Relaxed point defects in In3GaSb4 (I-42m)

Each is one defect in a periodic cell, named by the atoms that it adds and removes. Nearby atoms may have rearranged, and its site needn't be the most stable one. Unless it was free, the lattice is the bulk crystal's, which may come from another functional.

One interstitial In atom (Ga16In49Sb64, charge +2, atomic moments summing to 0.6 μB), relaxed in r2SCAN+rVV10:
129
Lattice="0 -12.8386 -12.8131 -12.8386 0 -12.8131 12.8386 0 -12.8131" pbc="T T T"
In 0.013 -9.651 -35.231
Sb 1.549 -11.323 -33.576
In 3.225 -9.666 -32.017
In -3.183 -9.648 -32.039
Sb -1.522 -11.358 -30.51
Sb 4.916 -11.334 -30.481
Sb 1.572 -7.93 -30.508
In 0.174 -9.777 -28.963
In -6.423 -9.65 -28.836
In 6.435 -9.65 -28.825
Sb -1.561 -8.208 -27.269
Sb -4.758 -11.199 -27.188
Sb 8.108 -11.177 -27.163
Sb 4.772 -8.109 -27.164
Sb 1.718 -4.727 -27.197
Sb 1.721 -11.216 -27.136
Ga -9.644 -9.651 -25.62
Ga -3.21 -9.725 -25.639
Ga 3.254 -9.648 -25.638
In -3.174 -6.487 -25.608
In 0.142 -6.435 -25.618
In 6.448 -6.437 -25.612
In 0.009 -0.012 -25.596
Sb -8.115 -11.195 -24.088
Sb -1.663 -11.185 -24.061
Sb 4.756 -11.177 -24.071
Sb 11.167 -11.168 -24.075
Sb 1.731 -8.153 -24.054
Sb 8.124 -8.125 -24.08
Sb 4.763 -4.754 -24.083
Sb 1.719 -1.699 -24.094
Sb -4.823 -8.206 -23.991
Sb -1.599 -4.689 -23.993
In 0.015 -9.653 -22.415
In 6.454 -9.657 -22.426
In -9.648 -6.439 -22.415
In 3.26 -6.444 -22.428
In -6.426 -3.204 -22.402
In -3.182 -0.01 -22.418
In 3.222 -0.03 -22.406
In -6.547 -9.77 -22.277
In -3.219 -6.444 -22.29
In 0.161 -3.15 -22.295
Sb 1.548 -11.32 -20.757
Sb 7.976 -11.329 -20.757
Sb 4.909 -7.994 -20.766
Sb 11.318 -7.969 -20.77
Sb 7.971 -4.905 -20.775
Sb 4.904 -1.56 -20.756
Sb -4.844 -11.344 -20.73
Sb -1.502 -8.003 -20.726
Sb -7.969 -7.939 -20.73
Sb 1.591 -4.952 -20.725
Sb -4.91 -4.866 -20.723
Sb -1.53 -1.553 -20.747
Ga 6.442 -6.445 -19.259
In -3.2 -9.649 -19.165
In 3.221 -9.647 -19.207
Ga -6.413 -6.433 -19.194
Ga 0.012 -6.446 -19.197
In -9.622 -3.22 -19.197
In -3.188 -3.228 -19.179
In 3.236 -3.226 -19.198
Ga -6.401 -0.013 -19.224
Ga 0.031 -0.031 -19.236
Ga 6.429 -0.027 -19.222
Sb -1.507 -11.34 -17.659
Sb 4.901 -11.333 -17.675
Sb -4.884 -7.957 -17.657
Sb 1.535 -7.981 -17.662
Sb 7.937 -7.991 -17.7
Sb 4.892 -4.96 -17.691
Sb -7.932 -4.892 -17.662
Sb -1.512 -4.916 -17.66
Sb 11.354 -4.887 -17.699
Sb 1.543 -1.553 -17.671
Sb -4.878 -1.535 -17.669
Sb 7.987 -1.535 -17.687
In 9.652 -6.445 -16.127
In 6.324 -3.147 -16.134
In 0.01 -9.654 -15.997
In -9.586 -6.435 -16.007
In -3.196 -6.437 -16.003
In 3.193 -6.439 -16.007
In -12.824 -3.205 -16.023
In -6.394 -3.217 -16.008
In 0.012 -3.225 -16.016
In -9.617 -0.012 -16.01
In -3.19 -0.027 -16.009
In 3.239 -0.035 -16.027
In 9.641 -0.008 -16.001
Sb -1.663 -8.114 -14.35
Sb 4.72 -8.14 -14.369
Sb -4.73 -4.759 -14.354
Sb 1.673 -4.763 -14.352
Sb 8.035 -4.705 -14.416
Sb -8.076 -1.683 -14.358
Sb -1.662 -1.697 -14.354
Sb 11.189 -1.68 -14.356
Sb 1.684 -11.192 -14.342
Sb 4.755 -1.694 -14.327
Ga -3.193 -9.647 -12.821
In 0.002 -6.437 -12.797
In 6.297 -6.435 -12.783
Ga -9.586 -3.226 -12.823
Ga -3.195 -3.232 -12.825
Ga 3.192 -3.226 -12.825
Ga 9.641 -3.161 -12.804
In -6.405 -0.031 -12.79
In 0 -0.033 -12.799
In 6.44 -0.005 -12.8
Sb 1.683 -8.119 -11.262
Sb -1.671 -4.748 -11.266
Sb -4.72 -1.71 -11.27
Sb 1.694 -1.694 -11.26
Sb 4.704 -4.717 -11.226
Sb 8.1 -1.685 -11.238
In -3.193 -6.437 -9.62
In -6.404 -3.226 -9.609
In 0.009 -3.225 -9.614
In -3.203 -0.035 -9.613
In 3.22 -0.011 -9.608
Sb -1.518 -1.549 -7.951
Sb 1.544 -4.886 -7.942
Sb 4.885 -1.535 -7.932
Ga 0.014 -6.439 -6.438
In -3.195 -3.233 -6.422
Ga 0.009 -0.013 -6.419
Sb 1.537 -1.527 -4.86
